Relaxed structures: InOCl on ZrS2

In the stack, the two sheets are strained by up to about 3% to share a cell.

The stack (Cl12In12O12S16Zr8), relaxed in r2SCAN+rVV10:
60
Lattice="7.2093 0 0 -3.6046 12.4998 0 0 0 25.7816" pbc="T T F"
S -0.001 2.082 6.966
S 3.604 2.082 6.966
S 1.802 5.207 6.962
S 5.407 5.207 6.962
S -0.001 8.336 6.973
S 3.603 8.336 6.973
S -1.803 11.454 6.967
S 1.802 11.454 6.967
Zr 0 0 8.44
Zr 3.605 0 8.44
Zr 1.802 3.128 8.438
Zr 5.407 3.128 8.438
Zr 0 6.248 8.439
Zr 3.605 6.248 8.439
Zr -1.803 9.375 8.449
Zr 1.801 9.375 8.449
S 1.801 1.048 9.904
S 5.406 1.048 9.904
S 0.006 4.168 9.916
S 3.611 4.168 9.916
S -1.804 7.286 9.912
S 1.801 7.286 9.912
S 0.002 10.419 9.929
S 3.606 10.419 9.929
Cl 2.117 0.158 13.223
Cl 5.721 0.158 13.223
Cl 2.107 4.336 13.212
Cl 5.711 4.336 13.212
Cl -1.49 8.513 13.219
Cl 2.114 8.513 13.219
In 0.31 0.169 15.011
In 3.915 0.169 15.011
In 0.31 4.337 15.005
In 3.914 4.337 15.005
In 0.31 8.504 15.008
In 3.914 8.504 15.008
O 0.309 2.254 15.606
O 3.914 2.254 15.606
O 0.31 6.42 15.608
O 3.914 6.42 15.608
O 0.31 10.586 15.609
O 3.914 10.586 15.609
O 2.111 0.17 16.346
O 5.716 0.17 16.346
O 2.113 4.336 16.342
O 5.717 4.336 16.342
O -1.493 8.503 16.344
O 2.111 8.503 16.344
In 2.111 2.254 16.944
In 5.716 2.254 16.944
In -1.492 6.42 16.943
In 2.112 6.42 16.943
In -1.492 10.586 16.944
In 2.113 10.586 16.944
Cl 0.309 2.255 18.734
Cl 3.913 2.255 18.734
Cl 0.311 6.42 18.733
Cl 3.915 6.42 18.733
Cl 0.311 10.587 18.734
Cl 3.916 10.587 18.734
